Relaxed structures from a DFT study of the reaction O-H* + SiH2I2 → O-SiH2I* + HI (first ligand exchange) on hydroxylated α-Al2O3(0001), with 15.3 bridging OH per nm²

They can include metastable forms and reference structures, such as a clean host or a free molecule. Learned potentials proposed many of the starting structures, and made any amorphous part.

A slab (Al49H23I2O84Si), relaxed in r2SCAN+rVV10 with the first 35 atoms held:
159
Lattice="12.5758 0 0 -6.2879 10.891 0 0 0 25" pbc="T T F"
Al 0.001 0 6
Al 8.085 1.556 6
Al 3.594 3.112 6
Al -0.897 4.668 6
Al 7.187 6.224 6
Al 2.696 7.78 6
Al -1.796 9.335 6
O 11.002 0.59 6.137
O 1.299 1.069 6.137
O 3.871 1.453 6.137
O 6.511 2.146 6.137
O 9.383 2.625 6.137
O -0.621 3.009 6.137
O 2.019 3.702 6.137
O 4.892 4.181 6.137
O 7.464 4.565 6.137
O -2.472 5.258 6.137
O 0.401 5.737 6.137
O 2.972 6.121 6.137
O 5.612 6.814 6.137
O -4.091 7.293 6.137
O -1.519 7.677 6.137
O 1.121 8.369 6.137
O 3.994 8.848 6.137
O 6.565 9.233 6.137
O -3.37 9.925 6.137
O -0.498 10.404 6.137
O 2.074 10.789 6.137
Al 5.391 1.038 7.002
Al 0.899 2.594 7.002
Al 8.984 4.149 7.002
Al 4.492 5.705 7.002
Al 0.001 7.261 7.002
Al -4.491 8.817 7.002
Al 3.594 10.373 7.002
Al 2.695 0.519 7.281
Al 10.78 2.075 7.281
Al 6.289 3.631 7.28
Al 1.797 5.187 7.281
Al -2.694 6.743 7.28
Al 5.39 8.299 7.281
Al 0.899 9.854 7.28
O 4.275 0.066 8.279
O 6.789 0.559 8.277
O 9.598 0.933 8.279
O -0.216 1.622 8.281
O 2.297 2.116 8.28
O 5.107 2.489 8.279
O 7.87 3.177 8.279
O 10.383 3.671 8.278
O 0.616 4.044 8.28
O 3.376 4.732 8.282
O 5.89 5.226 8.278
O 8.7 5.6 8.278
O -1.114 6.289 8.28
O 1.399 6.782 8.277
O 4.207 7.155 8.279
O 6.97 7.844 8.28
O -3.093 8.338 8.277
O -0.284 8.712 8.277
O 2.479 9.401 8.279
O 4.992 9.894 8.278
O -4.775 10.268 8.279
Al 8.087 1.554 9.15
Al -1.795 9.334 9.149
Al 0.001 -0.001 9.152
Al 3.595 3.11 9.151
Al -0.896 4.667 9.151
Al 7.188 6.221 9.151
Al 2.695 7.778 9.15
Al 5.389 1.038 9.609
Al 0.896 2.595 9.613
Al 8.982 4.149 9.61
Al 4.488 5.707 9.611
Al -0.002 7.262 9.611
Al -4.496 8.816 9.611
Al 3.591 10.372 9.612
O 8.36 0.12 10.463
O 11.186 0.478 10.469
O 1.112 0.965 10.466
O 3.867 1.677 10.458
O 6.698 2.033 10.462
O 9.198 2.52 10.466
O -0.621 3.233 10.467
O 2.201 3.59 10.482
O 4.703 4.077 10.469
O 7.463 4.788 10.461
O -2.289 5.146 10.466
O 0.213 5.63 10.464
O 2.968 6.34 10.465
O 5.796 6.7 10.467
O 8.298 7.187 10.465
O -1.522 7.9 10.462
O 1.304 8.261 10.462
O 3.807 8.741 10.465
O 6.563 9.456 10.464
O -3.188 9.813 10.464
O -0.685 10.301 10.464
Al 2.694 0.517 11.378
Al 10.781 2.073 11.39
Al 6.294 3.629 11.379
Al 1.793 5.188 11.396
Al -2.694 6.741 11.387
Al 5.39 8.296 11.391
Al 0.899 9.852 11.386
Al 12.553 0.018 11.725
Al 8.065 1.574 11.721
Al 3.577 3.13 11.722
Al -0.922 4.688 11.72
Al 7.164 6.244 11.722
Al 2.673 7.8 11.72
Al -1.821 9.354 11.718
O 5.124 2.641 12.548
O 6.939 0.444 12.611
H 4.826 0.598 12.633
O 9.605 1.099 12.568
O -0.423 1.54 12.63
O 2.458 1.996 12.616
O 7.661 3.096 12.626
O -2.046 3.555 12.609
O 0.617 4.221 12.587
O 3.183 4.656 12.646
O 6.04 5.107 12.607
H 3.928 5.284 12.634
O 8.705 5.766 12.567
O -1.321 6.21 12.626
O 1.533 6.673 12.585
H -0.569 6.827 12.644
O 4.213 7.318 12.561
O 6.763 7.764 12.627
O -2.945 8.223 12.607
O -0.282 8.886 12.571
O 2.271 9.319 12.626
O 5.138 9.778 12.607
O -4.766 10.437 12.565
O -2.219 10.878 12.623
H 0.328 2.156 12.663
H 8.414 3.71 12.652
H 7.515 8.379 12.652
H 3.026 9.931 12.65
H 7.341 0.158 13.436
H 2.873 1.662 13.416
H -1.656 3.275 13.44
H 6.437 4.821 13.433
H -2.554 7.942 13.438
H 5.51 9.492 13.445
H 9.773 1.35 13.475
H 5.349 2.829 13.458
H 0.733 4.554 13.478
H 8.872 6.02 13.474
H 1.854 6.467 13.468
H 4.368 7.531 13.481
H -0.139 9.181 13.469
H -4.602 10.682 13.475
H 2.275 3.401 14.892
H 4.673 4.103 14.879
Si 3.38 4.087 15.578
I 2.748 6.408 16.056
I 3.757 2.88 17.68

A slab (Al49H23I2O84Si), relaxed in r2SCAN+rVV10 with the first 35 atoms held:
159
Lattice="12.5758 0 0 -6.2879 10.891 0 0 0 25" pbc="T T F"
Al 0.001 0 6
Al 8.085 1.556 6
Al 3.594 3.112 6
Al -0.897 4.668 6
Al 7.187 6.224 6
Al 2.696 7.78 6
Al -1.796 9.335 6
O 11.002 0.59 6.137
O 1.299 1.069 6.137
O 3.871 1.453 6.137
O 6.511 2.146 6.137
O 9.383 2.625 6.137
O -0.621 3.009 6.137
O 2.019 3.702 6.137
O 4.892 4.181 6.137
O 7.464 4.565 6.137
O -2.472 5.258 6.137
O 0.401 5.737 6.137
O 2.972 6.121 6.137
O 5.612 6.814 6.137
O -4.091 7.293 6.137
O -1.519 7.677 6.137
O 1.121 8.369 6.137
O 3.994 8.848 6.137
O 6.565 9.233 6.137
O -3.37 9.925 6.137
O -0.498 10.404 6.137
O 2.074 10.789 6.137
Al 5.391 1.038 7.002
Al 0.899 2.594 7.002
Al 8.984 4.149 7.002
Al 4.492 5.705 7.002
Al 0.001 7.261 7.002
Al -4.491 8.817 7.002
Al 3.594 10.373 7.002
Al 2.695 0.519 7.281
Al 10.78 2.075 7.281
Al 6.289 3.631 7.281
Al 1.797 5.187 7.28
Al -2.694 6.742 7.281
Al 5.391 8.299 7.281
Al 0.899 9.855 7.28
O 4.275 0.065 8.279
O 6.789 0.559 8.277
O 9.597 0.933 8.279
O -0.216 1.622 8.281
O 2.296 2.116 8.278
O 5.106 2.489 8.278
O 7.869 3.177 8.28
O 10.382 3.671 8.278
O 0.615 4.045 8.279
O 3.377 4.733 8.28
O 5.89 5.227 8.279
O 8.699 5.6 8.279
O -1.114 6.289 8.28
O 1.4 6.782 8.278
O 4.208 7.156 8.28
O 6.969 7.844 8.281
O -3.093 8.338 8.278
O -0.283 8.712 8.279
O 2.479 9.401 8.28
O 4.992 9.894 8.278
O -4.775 10.268 8.278
Al 3.594 3.11 9.149
Al 2.696 7.779 9.149
Al 8.086 1.554 9.15
Al -0.896 4.666 9.15
Al 7.188 6.222 9.153
Al -1.795 9.334 9.151
Al -6.286 10.89 9.151
Al 5.387 1.038 9.611
Al 0.897 2.594 9.612
Al 8.981 4.15 9.611
Al 4.49 5.705 9.61
Al -0.003 7.262 9.611
Al -4.493 8.817 9.611
Al 3.591 10.374 9.611
O 8.361 0.12 10.464
O 11.186 0.477 10.468
O 1.112 0.964 10.465
O 3.865 1.675 10.457
O 6.698 2.033 10.462
O 9.198 2.52 10.466
O -0.621 3.233 10.465
O 2.203 3.593 10.47
O 4.703 4.076 10.466
O 7.461 4.788 10.463
O -2.288 5.146 10.467
O 0.214 5.632 10.465
O 2.972 6.342 10.469
O 5.794 6.7 10.471
O 8.297 7.187 10.467
O -1.521 7.9 10.463
O 1.305 8.259 10.465
O 3.808 8.744 10.465
O 6.563 9.455 10.463
O -3.187 9.812 10.467
O -0.685 10.3 10.465
Al 2.695 0.517 11.389
Al 10.782 2.073 11.388
Al 6.291 3.627 11.384
Al 1.795 5.185 11.387
Al -2.695 6.741 11.387
Al 5.392 8.297 11.386
Al 0.898 9.853 11.387
Al 12.554 0.02 11.723
Al 8.064 1.575 11.721
Al 3.575 3.125 11.718
Al -0.922 4.688 11.721
Al 7.164 6.242 11.726
Al 2.674 7.803 11.717
Al -1.82 9.356 11.722
O 5.121 2.647 12.542
O 6.939 0.444 12.611
H 4.815 0.605 12.646
O 9.605 1.098 12.567
O -0.423 1.541 12.628
O 2.441 2.003 12.599
O 7.663 3.096 12.627
O -2.044 3.555 12.61
O 0.622 4.217 12.573
O 3.184 4.652 12.639
O 6.039 5.107 12.612
H 3.939 5.266 12.622
O 8.706 5.765 12.567
O -1.321 6.21 12.626
O 1.539 6.672 12.595
H -0.571 6.828 12.643
O 4.21 7.329 12.577
O 6.763 7.764 12.628
O -2.944 8.222 12.608
O -0.279 8.881 12.569
O 2.271 9.32 12.628
O 5.143 9.777 12.612
O -4.769 10.435 12.569
O -2.222 10.877 12.627
H 0.333 2.152 12.652
H 8.416 3.71 12.65
H 7.517 8.377 12.651
H 3.022 9.938 12.65
H 7.337 0.16 13.437
H -1.65 3.27 13.438
H 6.432 4.8 13.433
H -2.555 7.939 13.439
H 5.546 9.496 13.437
H 9.772 1.353 13.474
H 2.806 1.748 13.451
H 5.293 2.816 13.468
H 0.764 4.497 13.477
H 8.876 6.015 13.475
H 1.886 6.417 13.452
H 4.362 7.645 13.468
H -0.115 9.147 13.473
H -4.597 10.693 13.474
H 4.401 5.71 14.822
H 1.998 5.157 15.152
Si 3.38 5.069 15.663
I 3.963 2.714 16.003
I 3.379 6.246 17.812

A slab (Al49H23I2O84Si), relaxed in r2SCAN+rVV10 with the first 35 atoms held:
159
Lattice="12.5758 0 0 -6.2879 10.891 0 0 0 25" pbc="T T F"
Al 0.001 0 6
Al 8.085 1.556 6
Al 3.594 3.112 6
Al -0.897 4.668 6
Al 7.187 6.224 6
Al 2.696 7.78 6
Al -1.796 9.335 6
O 11.002 0.59 6.137
O 1.299 1.069 6.137
O 3.871 1.453 6.137
O 6.511 2.146 6.137
O 9.383 2.625 6.137
O -0.621 3.009 6.137
O 2.019 3.702 6.137
O 4.892 4.181 6.137
O 7.464 4.565 6.137
O -2.472 5.258 6.137
O 0.401 5.737 6.137
O 2.972 6.121 6.137
O 5.612 6.814 6.137
O -4.091 7.293 6.137
O -1.519 7.677 6.137
O 1.121 8.369 6.137
O 3.994 8.848 6.137
O 6.565 9.233 6.137
O -3.37 9.925 6.137
O -0.498 10.404 6.137
O 2.074 10.789 6.137
Al 5.391 1.038 7.002
Al 0.899 2.594 7.002
Al 8.984 4.149 7.002
Al 4.492 5.705 7.002
Al 0.001 7.261 7.002
Al -4.491 8.817 7.002
Al 3.594 10.373 7.002
Al 2.695 0.519 7.28
Al 10.78 2.075 7.281
Al 6.289 3.631 7.281
Al 1.797 5.187 7.281
Al -2.694 6.743 7.281
Al 5.39 8.298 7.281
Al 0.899 9.854 7.281
O 4.275 0.066 8.279
O 6.789 0.559 8.278
O 9.597 0.933 8.279
O -0.216 1.621 8.281
O 2.297 2.114 8.277
O 5.106 2.489 8.279
O 7.868 3.177 8.281
O 10.382 3.671 8.278
O 0.615 4.045 8.279
O 3.377 4.733 8.28
O 5.891 5.226 8.278
O 8.7 5.6 8.279
O -1.114 6.289 8.281
O 1.399 6.783 8.279
O 4.209 7.156 8.278
O 6.97 7.845 8.28
O -3.092 8.338 8.278
O -0.283 8.712 8.279
O 2.477 9.4 8.282
O 4.992 9.894 8.278
O -4.775 10.268 8.279
Al 3.594 3.11 9.15
Al -1.796 9.335 9.148
Al 8.086 1.554 9.151
Al -0.897 4.666 9.151
Al 7.188 6.222 9.151
Al 2.697 7.777 9.151
Al -6.287 10.889 9.152
Al 5.387 1.04 9.61
Al 0.895 2.593 9.611
Al 8.981 4.15 9.612
Al 4.49 5.705 9.611
Al -0.003 7.261 9.611
Al -4.496 8.817 9.611
Al 3.591 10.373 9.612
O 8.36 0.121 10.464
O 11.185 0.478 10.468
O 1.111 0.963 10.466
O 3.868 1.676 10.462
O 6.695 2.033 10.468
O 9.197 2.52 10.466
O -0.622 3.233 10.464
O 2.203 3.589 10.465
O 4.706 4.075 10.465
O 7.462 4.789 10.464
O -2.288 5.146 10.469
O 0.213 5.633 10.466
O 2.969 6.344 10.459
O 5.797 6.701 10.467
O 8.299 7.188 10.465
O -1.519 7.901 10.466
O 1.3 8.255 10.475
O 3.805 8.742 10.465
O 6.562 9.455 10.463
O -3.187 9.814 10.465
O -0.684 10.302 10.464
Al 2.694 0.517 11.387
Al 10.781 2.074 11.388
Al 6.289 3.63 11.387
Al 1.798 5.184 11.38
Al -2.695 6.741 11.387
Al 5.39 8.296 11.39
Al 0.9 9.854 11.385
Al 12.553 0.019 11.724
Al 8.063 1.578 11.722
Al 3.572 3.129 11.72
Al -0.918 4.688 11.724
Al 7.163 6.244 11.722
Al 2.673 7.797 11.724
Al -1.822 9.356 11.714
O 6.945 0.442 12.618
H 4.814 0.609 12.647
O 9.604 1.102 12.568
O -0.423 1.542 12.627
O 2.444 1.999 12.606
O 5.113 2.652 12.566
O 7.661 3.098 12.627
O -2.043 3.557 12.611
O 0.624 4.214 12.568
O 3.173 4.652 12.621
O 6.038 5.111 12.61
H 3.93 5.263 12.645
O 8.705 5.768 12.569
O -1.32 6.211 12.628
O 1.561 6.66 12.622
H -0.569 6.828 12.647
O 4.216 7.322 12.561
O 6.763 7.765 12.628
O -2.945 8.224 12.607
O -0.286 8.893 12.586
O 2.274 9.32 12.627
O 5.137 9.78 12.607
H 3.033 9.929 12.647
O -4.769 10.433 12.566
O -2.22 10.876 12.626
H 0.331 2.156 12.65
H 8.414 3.714 12.651
H 7.514 8.381 12.65
H 7.371 0.159 13.431
H 2.827 1.72 13.441
H -1.65 3.272 13.439
H 6.432 4.826 13.438
H 2.014 6.33 13.406
H -2.552 7.945 13.437
H 5.513 9.497 13.444
H 9.772 1.36 13.474
H 5.28 2.905 13.473
H 0.801 4.471 13.473
H 8.868 6.028 13.475
H 4.373 7.54 13.48
H -0.176 9.291 13.45
H -4.6 10.681 13.475
H -0.195 6.96 14.956
H 1.052 9.073 15.202
Si 0.706 7.769 15.798
I 2.788 6.521 16.125
I -0.416 8.191 17.925

A slab (Al49H23I2O84Si), relaxed in r2SCAN+rVV10 with the first 35 atoms held:
159
Lattice="12.5758 0 0 -6.2879 10.891 0 0 0 25" pbc="T T F"
Al 0.001 0 6
Al 8.085 1.556 6
Al 3.594 3.112 6
Al -0.897 4.668 6
Al 7.187 6.224 6
Al 2.696 7.78 6
Al -1.796 9.335 6
O 11.002 0.59 6.137
O 1.299 1.069 6.137
O 3.871 1.453 6.137
O 6.511 2.146 6.137
O 9.383 2.625 6.137
O -0.621 3.009 6.137
O 2.019 3.702 6.137
O 4.892 4.181 6.137
O 7.464 4.565 6.137
O -2.472 5.258 6.137
O 0.401 5.737 6.137
O 2.972 6.121 6.137
O 5.612 6.814 6.137
O -4.091 7.293 6.137
O -1.519 7.677 6.137
O 1.121 8.369 6.137
O 3.994 8.848 6.137
O 6.565 9.233 6.137
O -3.37 9.925 6.137
O -0.498 10.404 6.137
O 2.074 10.788 6.137
Al 5.39 1.038 7.002
Al 0.899 2.594 7.002
Al 8.984 4.149 7.002
Al 4.492 5.705 7.002
Al 0.001 7.261 7.002
Al -4.49 8.817 7.002
Al 3.594 10.373 7.002
Al 2.695 0.519 7.281
Al 10.78 2.075 7.281
Al 6.289 3.631 7.281
Al 1.797 5.187 7.281
Al -2.695 6.743 7.28
Al 5.39 8.299 7.281
Al 0.899 9.854 7.281
O 4.275 0.065 8.28
O 6.788 0.559 8.278
O 9.598 0.933 8.279
O -0.216 1.622 8.281
O 2.296 2.116 8.278
O 5.106 2.489 8.278
O 7.869 3.177 8.281
O 10.382 3.671 8.278
O 0.615 4.045 8.279
O 3.376 4.733 8.281
O 5.89 5.226 8.278
O 8.699 5.601 8.279
O -1.114 6.289 8.28
O 1.399 6.783 8.278
O 4.207 7.156 8.279
O 6.97 7.845 8.281
O -3.093 8.338 8.278
O -0.284 8.712 8.28
O 2.478 9.4 8.28
O 4.992 9.894 8.279
O -4.775 10.268 8.279
Al -0.897 4.667 9.149
Al 0.001 -0.001 9.152
Al 8.085 1.554 9.151
Al 3.594 3.11 9.151
Al 7.187 6.222 9.151
Al 2.696 7.778 9.15
Al -1.796 9.334 9.151
Al 5.387 1.038 9.611
Al 0.896 2.594 9.612
Al 8.98 4.149 9.611
Al 4.489 5.705 9.612
Al -0.003 7.263 9.611
Al -4.495 8.817 9.612
Al 3.591 10.374 9.611
O 8.36 0.12 10.464
O 11.185 0.478 10.469
O 1.11 0.963 10.465
O 3.865 1.675 10.46
O 6.696 2.032 10.465
O 9.197 2.52 10.466
O -0.622 3.233 10.465
O 2.2 3.591 10.47
O 4.703 4.074 10.465
O 7.461 4.789 10.462
O -2.289 5.146 10.467
O 0.214 5.634 10.467
O 2.969 6.343 10.464
O 5.797 6.702 10.466
O 8.298 7.188 10.467
O -1.522 7.9 10.464
O 1.304 8.257 10.469
O 3.806 8.744 10.465
O 6.563 9.455 10.465
O -3.188 9.812 10.468
O -0.685 10.3 10.467
Al 2.694 0.517 11.387
Al 10.78 2.073 11.388
Al 6.289 3.628 11.386
Al 1.798 5.184 11.387
Al -2.695 6.741 11.387
Al 5.39 8.297 11.387
Al 0.899 9.854 11.385
Al 12.553 0.02 11.724
Al 8.062 1.577 11.722
Al 3.572 3.127 11.721
Al -0.923 4.688 11.717
Al 7.163 6.242 11.722
Al 2.672 7.801 11.721
Al -1.818 9.355 11.722
O 6.94 0.442 12.614
H 4.816 0.605 12.648
O 9.604 1.101 12.569
O -0.422 1.542 12.63
O 2.441 1.999 12.6
O 5.117 2.65 12.554
O 7.659 3.097 12.627
O -2.044 3.556 12.61
O 0.616 4.219 12.577
O 3.176 4.649 12.635
O 6.031 5.111 12.596
H 3.936 5.257 12.643
O 8.705 5.766 12.567
O -1.321 6.208 12.629
O 1.557 6.663 12.62
H -0.572 6.828 12.648
O 4.214 7.324 12.559
O 6.761 7.762 12.633
O -2.943 8.222 12.611
O -0.276 8.877 12.568
O 2.271 9.321 12.629
O 5.139 9.779 12.609
H 3.028 9.932 12.649
O -4.77 10.434 12.571
O -2.221 10.875 12.628
H 0.334 2.154 12.653
H 8.409 3.716 12.653
H 7.514 8.378 12.655
H 7.356 0.146 13.428
H 2.816 1.727 13.443
H -1.642 3.269 13.433
H 6.38 4.835 13.446
H 1.982 6.383 13.435
H -2.547 7.935 13.437
H 5.526 9.493 13.439
H 9.769 1.363 13.474
H 5.302 2.839 13.473
H 0.74 4.553 13.465
H 8.871 6.016 13.475
H 4.379 7.551 13.473
H -0.106 9.14 13.472
H -4.599 10.702 13.474
H 1.966 4.284 15.141
I 3.931 1.875 16.015
I 4.684 5.84 15.982
Si 2.975 4.116 16.202
H 2.383 4.236 17.548

A slab (Al49H22IO84Si), relaxed in r2SCAN+rVV10 with the first 35 atoms held:
157
Lattice="12.5758 0 0 -6.2879 10.891 0 0 0 25" pbc="T T F"
Al 0.001 0 6
Al 8.085 1.556 6
Al 3.594 3.112 6
Al -0.897 4.668 6
Al 7.187 6.224 6
Al 2.696 7.78 6
Al -1.796 9.335 6
O 11.002 0.59 6.137
O 1.299 1.069 6.137
O 3.871 1.453 6.137
O 6.511 2.146 6.137
O 9.383 2.625 6.137
O -0.621 3.009 6.137
O 2.019 3.702 6.137
O 4.892 4.181 6.137
O 7.464 4.565 6.137
O -2.472 5.258 6.137
O 0.401 5.737 6.137
O 2.972 6.121 6.137
O 5.612 6.814 6.137
O -4.091 7.293 6.137
O -1.519 7.677 6.137
O 1.121 8.369 6.137
O 3.994 8.848 6.137
O 6.565 9.233 6.137
O -3.37 9.925 6.137
O -0.498 10.404 6.137
O 2.074 10.789 6.137
Al 5.391 1.038 7.002
Al 0.899 2.594 7.002
Al 8.984 4.149 7.002
Al 4.492 5.705 7.002
Al 0.001 7.261 7.002
Al -4.491 8.817 7.002
Al 3.594 10.373 7.002
Al 2.696 0.52 7.283
Al 10.78 2.074 7.28
Al 6.288 3.63 7.281
Al 1.799 5.186 7.282
Al -2.696 6.742 7.278
Al 5.39 8.3 7.282
Al 0.901 9.855 7.28
O 4.28 0.065 8.283
O 6.789 0.557 8.279
O 9.598 0.932 8.277
O -0.214 1.624 8.28
O 2.297 2.12 8.284
O 5.107 2.489 8.282
O 7.867 3.175 8.28
O 10.378 3.669 8.272
O 0.617 4.048 8.284
O 3.375 4.729 8.285
O 5.887 5.223 8.277
O 8.695 5.599 8.274
O -1.115 6.289 8.278
O 1.4 6.782 8.282
O 4.203 7.151 8.28
O 6.971 7.848 8.274
O -3.088 8.339 8.275
O -0.281 8.711 8.283
O 2.476 9.399 8.278
O 4.995 9.897 8.275
O -4.77 10.272 8.277
Al -0.906 4.663 9.14
Al 7.183 6.224 9.144
Al -1.795 9.334 9.148
Al 0.006 0.003 9.157
Al 8.086 1.552 9.153
Al 3.599 3.108 9.156
Al 2.696 7.782 9.155
Al 5.391 1.034 9.619
Al 0.895 2.595 9.618
Al 8.966 4.144 9.609
Al 4.489 5.703 9.615
Al 0.001 7.265 9.604
Al -4.489 8.824 9.605
Al 3.6 10.376 9.61
O 8.303 7.185 10.443
O 3.816 8.739 10.443
O 8.366 0.118 10.459
O 11.191 0.483 10.464
O 1.118 0.971 10.472
O 3.865 1.675 10.462
O 6.694 2.031 10.468
O 9.192 2.518 10.463
O -0.632 3.239 10.455
O 2.2 3.599 10.497
O 4.689 4.08 10.485
O 7.453 4.787 10.463
O -2.3 5.148 10.453
O 0.199 5.646 10.471
O 2.965 6.316 10.482
O 5.805 6.705 10.451
O -1.516 7.893 10.472
O 1.313 8.235 10.484
O 6.576 9.47 10.452
O -3.174 9.814 10.462
O -0.665 10.285 10.478
Al 2.703 0.514 11.403
Al 10.774 2.071 11.388
Al 6.284 3.635 11.403
Al 1.759 5.184 11.375
Al -2.722 6.737 11.372
Al 5.422 8.321 11.384
Al 0.94 9.835 11.379
Al -0.017 0.029 11.738
Al 8.053 1.576 11.726
Al 3.579 3.126 11.735
Al -0.956 4.691 11.701
Al 7.171 6.253 11.711
Al 2.77 7.771 11.73
Al -1.802 9.347 11.712
O 5.124 2.657 12.545
O 6.95 0.406 12.613
O 9.596 1.105 12.566
O -0.43 1.555 12.625
O 2.458 1.991 12.616
O 7.647 3.101 12.624
O 10.507 3.562 12.598
O 0.569 4.242 12.56
O 6.009 5.156 12.597
O 8.695 5.76 12.552
O -1.373 6.203 12.631
H 4.617 6.47 12.636
H -0.768 6.955 12.638
O 4.309 7.385 12.561
O 6.812 7.789 12.587
O -2.953 8.231 12.579
H 7.57 8.395 12.609
O -0.259 8.808 12.611
O 2.295 9.288 12.607
O 5.128 9.792 12.576
O -4.76 10.443 12.568
O -2.196 10.857 12.628
H 4.829 0.598 12.659
H 0.32 2.172 12.658
H 8.403 3.711 12.659
O 3.139 4.627 12.711
O 1.706 6.623 12.705
H 3.054 9.894 12.667
H 0.926 7.129 12.96
H 7.36 0.155 13.445
H -1.687 3.29 13.435
H 5.376 9.421 13.427
H 9.776 1.335 13.477
H 2.807 1.755 13.481
H 5.277 2.809 13.482
H 0.639 4.549 13.468
H 6.299 4.901 13.477
H 8.869 5.982 13.465
H -2.674 7.989 13.464
H -0.162 9.217 13.476
H -4.6 10.668 13.484
Si 2.932 5.135 14.23
H 3.626 6.346 14.668
H 1.578 5.014 14.82
I 4.072 3.41 15.732

A slab (Al49H22IO84Si), relaxed in r2SCAN+rVV10 with the first 35 atoms held:
157
Lattice="12.5758 0 0 -6.2879 10.891 0 0 0 25" pbc="T T F"
Al 0.001 0 6
Al 8.085 1.556 6
Al 3.594 3.112 6
Al -0.897 4.668 6
Al 7.187 6.224 6
Al 2.696 7.78 6
Al -1.796 9.335 6
O 11.002 0.59 6.137
O 1.299 1.069 6.137
O 3.871 1.453 6.137
O 6.511 2.146 6.137
O 9.383 2.625 6.137
O -0.621 3.009 6.137
O 2.019 3.702 6.137
O 4.892 4.181 6.137
O 7.464 4.565 6.137
O -2.472 5.258 6.137
O 0.401 5.737 6.137
O 2.972 6.121 6.137
O 5.612 6.814 6.137
O -4.091 7.293 6.137
O -1.519 7.677 6.137
O 1.121 8.369 6.137
O 3.994 8.848 6.137
O 6.565 9.233 6.137
O -3.37 9.925 6.137
O -0.498 10.404 6.137
O 2.074 10.789 6.137
Al 5.391 1.038 7.002
Al 0.899 2.594 7.002
Al 8.984 4.149 7.002
Al 4.492 5.705 7.002
Al 0.001 7.261 7.002
Al -4.491 8.817 7.002
Al 3.594 10.373 7.002
Al 2.696 0.519 7.28
Al 10.779 2.075 7.28
Al 6.289 3.631 7.281
Al 1.797 5.187 7.281
Al -2.695 6.742 7.281
Al 5.391 8.299 7.282
Al 0.899 9.855 7.28
O 4.276 0.066 8.278
O 6.789 0.56 8.277
O 9.598 0.933 8.279
O -0.215 1.622 8.279
O 2.298 2.115 8.276
O 5.107 2.489 8.279
O 7.869 3.177 8.281
O 10.381 3.671 8.275
O 0.616 4.047 8.281
O 3.376 4.736 8.286
O 5.889 5.226 8.277
O 8.7 5.6 8.278
O -1.111 6.287 8.282
O 1.401 6.782 8.282
O 4.203 7.153 8.285
O 6.97 7.845 8.278
O -3.092 8.339 8.275
O -0.281 8.711 8.279
O 2.477 9.402 8.28
O 4.992 9.894 8.276
O -4.775 10.269 8.277
Al 0.002 -0.001 9.149
Al 3.596 3.108 9.149
Al -0.899 4.663 9.149
Al 7.187 6.222 9.15
Al -1.794 9.334 9.149
Al 8.086 1.555 9.154
Al 2.692 7.784 9.151
Al 5.39 1.037 9.611
Al 0.895 2.593 9.609
Al 8.98 4.149 9.612
Al 4.488 5.706 9.615
Al -0.002 7.263 9.613
Al -4.491 8.818 9.608
Al 3.591 10.377 9.612
O 8.36 0.12 10.464
O 11.188 0.48 10.464
O 1.114 0.966 10.465
O 3.871 1.676 10.462
O 6.696 2.033 10.468
O 9.197 2.52 10.467
O -0.626 3.236 10.454
O 2.21 3.585 10.463
O 4.706 4.077 10.47
O 7.463 4.788 10.463
O -2.285 5.147 10.464
O 0.226 5.642 10.483
O 2.957 6.341 10.493
O 5.8 6.701 10.459
O 8.297 7.188 10.462
O -1.526 7.897 10.455
O 1.31 8.25 10.477
O 3.809 8.741 10.457
O 6.566 9.459 10.457
O -3.186 9.814 10.462
O -0.684 10.298 10.459
Al 2.698 0.516 11.386
Al 10.782 2.077 11.387
Al 6.294 3.628 11.389
Al 1.804 5.164 11.382
Al -2.7 6.742 11.385
Al 5.402 8.303 11.376
Al 0.899 9.853 11.391
Al 12.555 0.023 11.722
Al 8.064 1.572 11.73
Al 3.58 3.122 11.721
Al -0.921 4.694 11.72
Al 7.164 6.244 11.721
Al 2.689 7.806 11.723
Al -1.819 9.355 11.717
O 0.632 4.216 12.527
O 4.244 7.328 12.531
O -0.275 8.871 12.538
O 6.935 0.438 12.607
H 4.828 0.592 12.649
O 9.609 1.103 12.566
O -0.419 1.547 12.622
O 2.447 2.004 12.612
H 0.342 2.15 12.63
O 5.118 2.654 12.567
O 7.662 3.097 12.628
O -2.04 3.563 12.606
O 3.175 4.654 12.627
O 6.035 5.113 12.607
H 3.939 5.258 12.63
O 8.704 5.767 12.565
O -1.324 6.216 12.621
H -0.616 6.881 12.622
O 6.769 7.769 12.62
O -2.944 8.225 12.605
H 7.526 8.378 12.647
O 2.28 9.318 12.623
O 5.14 9.784 12.598
O -4.766 10.437 12.562
O -2.219 10.876 12.621
H 8.414 3.712 12.652
H 3.03 9.936 12.659
O 1.607 6.698 12.758
H 2.837 1.712 13.44
H -1.672 3.286 13.448
H 6.418 4.835 13.442
H 4.446 7.5 13.449
H -2.568 7.962 13.449
H 5.506 9.499 13.439
H 7.278 0.149 13.457
H 9.777 1.332 13.48
H 5.296 2.883 13.478
H 0.83 4.298 13.461
H 8.879 6.018 13.472
H -0.122 9.058 13.468
H -4.592 10.667 13.474
Si 1.823 6.473 14.338
H 1.309 5.182 14.847
H 3.193 6.686 14.843
I 0.509 8.055 15.77
